Relaxed structures from a DFT study of these cases:
- an inhibitor layer of CF3C2H4SH (bound by CF3C2H4SH + OH* → C3H4SF3* + H2O) on amorphous Al2O3 with 7.2 OH per nm²
- a full inhibitor layer of CF3C2H4SH (bound by CF3C2H4SH + OH* → C3H4SF3* + H2O) on amorphous Al2O3 with 7.2 OH per nm²

They can include metastable forms and reference structures, such as a clean host or a free molecule. Learned potentials proposed many of the starting structures, and made any amorphous part.

A slab (Al36H14O61), relaxed in r2SCAN+rVV10 with the first 52 atoms held:
111
Lattice="10.3634 0 0 -0.0736 10.699 0 0 0 30" pbc="T T F"
H 0.559 4.656 6
H 9.607 0.713 6.199
H 5.632 10.403 6.731
O 0.467 5.129 6.829
O 9.748 10.666 6.761
H 9.216 6.821 7.071
O 5.081 10.394 7.52
H 5.85 3.325 7.611
H 1.074 0.032 7.696
O 8.667 6.339 7.703
O 9.895 2.857 7.856
O 7.309 9.059 7.923
O 7.394 1.112 8.008
O 5.21 2.731 8.013
O 2.407 3.369 8.13
Al 9.449 4.684 8.081
Al 1.776 5.05 8.104
O 2.843 6.349 8.106
Al 8.641 10.293 8.097
O 1.708 0.529 8.281
Al 1.059 2.227 8.485
Al 5.694 1.061 8.626
O 7.882 4.029 8.639
O 9.609 8.793 8.656
Al 8.473 2.212 8.85
Al 5.698 9.097 8.78
Al 8.071 7.672 8.858
O 3.776 9.044 9.201
Al 3.864 3.176 9.336
O 0.419 4.942 9.326
O 9.387 0.712 9.424
Al 3.141 7.388 9.432
O 4.031 1.361 9.509
O 6.329 7.542 9.528
Al 2.936 10.63 9.5
O 5.972 10.427 9.972
Al 6.879 4.149 10.114
O 0.801 2.328 10.245
O 5.134 4.168 10.174
Al 10.305 8.272 10.16
O 1.593 7.613 10.329
O 9.011 7.104 10.36
O 7.605 2.534 10.503
O 2.728 4.054 10.619
Al 0.226 0.58 10.739
O 4.096 6.629 10.674
Al 0.954 4.024 10.781
O 1.936 10.629 10.955
O 7.274 5.504 11.122
Al 5.875 6.843 11.183
O 9.971 9.604 11.252
Al 4.009 4.947 11.604
Al 5.887 10.124 11.642
Al 8.891 5.932 11.7
O 10.052 4.545 11.951
Al 8.017 1.818 12.088
Al 1.989 7.267 12.083
O 9.744 1.327 12.211
O 6.372 8.451 12.192
O 4.388 10.535 12.501
O 6.887 0.557 12.578
O 2.477 5.65 12.57
O 5.235 5.972 12.62
O 0.268 7.422 12.665
Al 2.552 10.397 12.689
O 4.517 3.567 12.769
Al 10.093 9.124 12.897
O 2.735 8.534 13.06
O 7.642 3.127 13.182
O 2.307 1.427 13.325
O 8.609 5.925 13.51
O 0.878 10.223 13.534
Al 0.398 1.202 13.714
Al 3.493 2.589 13.833
Al 6.015 3.332 13.783
Al 9.663 4.355 13.806
Al 7.062 8.505 13.873
Al 5.344 0.234 14.044
O 8.812 8.616 13.958
O 0.299 2.913 14.34
Al 2.265 5.354 14.314
Al 5.129 6.138 14.325
O 5.073 1.912 14.498
O 0.544 5.506 14.53
Al 9.96 7.035 14.457
H 1.236 3.249 14.659
O 2.627 3.74 14.799
O 6.488 7.144 14.807
O 6.617 9.989 14.788
O 9.397 0.919 14.925
O 6.048 4.714 14.917
O 3.495 6.567 14.881
Al 2.845 8.335 14.929
O 3.877 9.99 14.903
Al 7.643 5.63 15.094
O 0.986 8.037 15.173
O 8.654 4.137 15.346
Al 8.041 10.652 15.656
Al 9.167 2.511 15.865
O 8.855 6.742 15.941
H 3.875 10.063 15.875
H 0.879 8.291 16.099
H 8.57 7.588 16.344
O 7.603 1.562 16.357
O 2.987 8.606 16.694
O 8.48 9.416 16.793
H 6.999 1.771 17.069
O 10.126 2.461 17.285
H 3.162 7.862 17.268
H 9.028 9.658 17.541
H 0.275 3.217 17.564
